Relaxed structures: Im-3m Ta(110) on P21/c PrCuS2(001)

12 cells of Ta(110) on 2 of PrCuS2(001), with [001] along [100]; the film is strained by +3.3% and −0.9% in the plane and −1.0% along its normal. The learned potential PET-MAD placed the film on the substrate, for up to three pairs of terminations. DFT then relaxed up to 6 Å on each side of the interface, with the rest of the substrate held and the rest of the film rigid, and the same atoms of each slab alone.

The interface (Cu28Pr28S56Ta60), relaxed in r2SCAN+rVV10:
172
Lattice="6.5313 0 0 0 14.4406 0 0 0 48" pbc="T T F"
S 2.629 5.125 6.64
S 2.629 12.346 6.64
Pr 1.934 0.252 7.977
Pr 1.934 7.472 7.977
Cu 0.99 4.703 8.181
S 5.862 6.454 8.244
Cu 0.99 11.923 8.181
S 5.862 13.675 8.244
S 0.265 2.618 8.418
S 0.265 9.838 8.418
Pr 4.338 4.123 8.617
Pr 4.338 11.343 8.617
Cu 5.653 1.13 9.732
Cu 5.653 8.35 9.732
S 3.43 1.678 9.89
S 3.43 8.898 9.89
S 2.264 5.592 10.073
S 2.264 12.812 10.073
Cu 0.004 6.055 10.456
Cu 0.004 13.275 10.456
Pr 1.393 3.195 11.375
Pr 1.393 10.415 11.375
S 5.315 4.441 11.605
S 5.315 11.661 11.605
S 6.411 0.831 11.955
S 6.411 8.052 11.955
Pr 3.811 6.864 12.111
Pr 3.811 14.084 12.111
Cu 5.182 2.469 13.071
Cu 5.182 9.689 13.071
S 2.95 1.984 13.457
S 1.792 5.236 13.47
S 2.95 9.204 13.457
S 1.792 12.457 13.47
Cu 6.09 4.751 13.856
Cu 6.09 11.972 13.856
Pr 0.936 0.377 14.807
Pr 0.936 7.597 14.807
S 4.85 6.391 14.992
S 4.85 13.611 14.992
S 5.949 2.781 15.332
S 5.949 10.001 15.332
Pr 3.331 3.987 15.516
Pr 3.331 11.207 15.516
Cu 4.708 1.141 16.468
Cu 4.708 8.362 16.468
S 2.475 1.626 16.854
S 1.318 5.594 16.867
S 2.475 8.846 16.854
S 1.318 12.815 16.867
Cu 5.616 6.079 17.253
Cu 5.616 13.299 17.253
Pr 0.462 3.233 18.204
Pr 0.462 10.454 18.204
S 4.376 4.439 18.389
S 4.376 11.66 18.389
S 5.474 0.829 18.729
S 5.474 8.05 18.729
Pr 2.857 6.843 18.913
Pr 2.857 14.064 18.913
Cu 4.234 2.469 19.865
Cu 4.234 9.689 19.865
S 2.001 1.984 20.251
S 0.843 5.236 20.265
S 2.001 9.204 20.251
S 0.843 12.457 20.265
Cu 5.142 4.751 20.65
Cu 5.142 11.972 20.65
Pr 6.519 0.377 21.602
Pr 6.519 7.597 21.602
S 3.901 6.391 21.786
S 3.901 13.611 21.786
S 5 2.781 22.126
S 5 10.001 22.126
Pr 2.382 3.987 22.311
Pr 2.382 11.207 22.311
Cu 3.76 1.141 23.262
Cu 3.76 8.362 23.262
S 1.527 1.626 23.648
S 1.527 8.846 23.648
S 0.369 5.594 23.662
S 0.369 12.815 23.662
Cu 4.668 6.079 24.047
Cu 4.668 13.299 24.047
S 3.413 4.425 25.026
Pr 6.033 3.295 25.141
Pr 6.115 10.466 25.051
S 3.432 11.644 25.055
S 4.564 0.83 25.454
S 4.593 8.03 25.571
Pr 1.934 6.731 25.744
Pr 1.899 14.089 25.656
Cu 3.039 9.643 26.011
Cu 3.418 2.542 26.746
Cu 4.357 12.261 26.976
S 1.203 1.933 27.153
S 1.15 9.176 27.163
S 6.518 12.506 27.183
S 6.504 5.29 27.34
Cu 4.618 4.178 28.011
S 3.087 13.492 28.249
Pr 5.397 0.764 28.274
S 3.201 6.06 28.375
Pr 5.45 7.643 28.452
Pr 1.668 3.825 29.134
Pr 1.597 11.263 29.178
Cu 2.278 6.629 30.327
S 3.936 9.969 30.315
Cu 3.722 13.704 30.319
S 5.568 2.798 30.361
S 0.681 8.639 30.394
S 0.473 13.679 30.534
Ta 3.794 2.118 32.128
Ta 5.521 9.363 32.128
Ta 0.657 2.171 32.209
Ta 5.51 4.547 32.162
Ta 0.556 6.896 32.243
Ta 2.257 9.352 32.161
Ta 3.814 11.755 32.226
Ta 2.229 4.568 32.328
Ta 3.935 6.915 32.344
Ta 0.586 11.729 32.336
Ta 2.204 14.18 32.28
Ta 5.367 14.156 32.283
Ta 5.477 2.144 34.449
Ta 2.222 2.139 34.506
Ta 0.592 4.538 34.494
Ta 3.871 4.553 34.494
Ta 5.498 6.948 34.533
Ta 2.234 6.954 34.508
Ta 0.599 9.347 34.494
Ta 3.868 9.353 34.487
Ta 2.214 11.761 34.516
Ta 5.469 11.765 34.5
Ta 0.564 14.185 34.526
Ta 3.83 14.184 34.539
Ta 0.588 2.146 36.798
Ta 3.853 2.146 36.798
Ta 2.221 4.552 36.798
Ta 5.486 4.552 36.798
Ta 0.588 6.959 36.798
Ta 3.853 6.959 36.798
Ta 2.221 9.366 36.798
Ta 5.486 9.366 36.798
Ta 0.588 11.773 36.798
Ta 3.853 11.773 36.798
Ta 2.221 14.179 36.798
Ta 5.486 14.179 36.798
Ta 2.22 2.147 39.14
Ta 5.486 2.147 39.14
Ta 0.587 4.554 39.14
Ta 3.853 4.554 39.14
Ta 2.22 6.961 39.14
Ta 5.486 6.961 39.14
Ta 0.587 9.368 39.14
Ta 3.853 9.368 39.14
Ta 2.22 11.775 39.14
Ta 5.486 11.775 39.14
Ta 0.587 14.181 39.14
Ta 3.853 14.181 39.14
Ta 0.585 2.146 41.324
Ta 3.85 2.146 41.324
Ta 2.217 4.552 41.324
Ta 5.483 4.552 41.324
Ta 0.585 6.959 41.324
Ta 3.85 6.959 41.324
Ta 2.217 9.366 41.324
Ta 5.483 9.366 41.324
Ta 0.585 11.773 41.324
Ta 3.85 11.773 41.324
Ta 2.217 14.179 41.324
Ta 5.483 14.179 41.324

The strained slab of Im-3m Ta(110) alone (Ta60), relaxed in r2SCAN+rVV10:
60
Lattice="6.5313 0 0 0 14.4406 0 0 0 22.4" pbc="T T F"
Ta 0.573 2.135 6.704
Ta 3.838 2.134 6.704
Ta 2.206 4.542 6.704
Ta 5.471 4.542 6.703
Ta 0.572 6.949 6.704
Ta 3.839 6.948 6.703
Ta 2.206 9.355 6.704
Ta 5.47 9.355 6.703
Ta 0.572 11.762 6.704
Ta 3.838 11.762 6.704
Ta 2.205 14.169 6.704
Ta 5.472 14.169 6.703
Ta 2.205 2.134 8.895
Ta 5.471 2.134 8.895
Ta 0.572 4.541 8.895
Ta 3.838 4.541 8.895
Ta 2.205 6.948 8.895
Ta 5.471 6.948 8.895
Ta 0.572 9.355 8.895
Ta 3.838 9.355 8.895
Ta 2.205 11.761 8.895
Ta 5.471 11.761 8.895
Ta 0.573 14.168 8.895
Ta 3.838 14.168 8.895
Ta 0.573 2.133 11.201
Ta 3.839 2.133 11.201
Ta 2.206 4.54 11.201
Ta 5.472 4.54 11.201
Ta 0.573 6.947 11.201
Ta 3.839 6.947 11.201
Ta 2.206 9.354 11.201
Ta 5.472 9.354 11.201
Ta 0.573 11.76 11.201
Ta 3.839 11.76 11.201
Ta 2.206 14.167 11.201
Ta 5.472 14.167 11.201
Ta 2.206 2.135 13.543
Ta 5.471 2.135 13.543
Ta 0.573 4.542 13.543
Ta 3.838 4.542 13.543
Ta 2.206 6.949 13.543
Ta 5.471 6.949 13.543
Ta 0.573 9.356 13.543
Ta 3.838 9.356 13.543
Ta 2.206 11.762 13.543
Ta 5.471 11.762 13.543
Ta 0.573 14.169 13.543
Ta 3.838 14.169 13.543
Ta 0.57 2.133 15.727
Ta 3.836 2.133 15.727
Ta 2.203 4.54 15.727
Ta 5.468 4.54 15.727
Ta 0.57 6.947 15.727
Ta 3.836 6.947 15.727
Ta 2.203 9.354 15.727
Ta 5.468 9.354 15.727
Ta 0.57 11.76 15.727
Ta 3.836 11.76 15.727
Ta 2.203 14.167 15.727
Ta 5.468 14.167 15.727
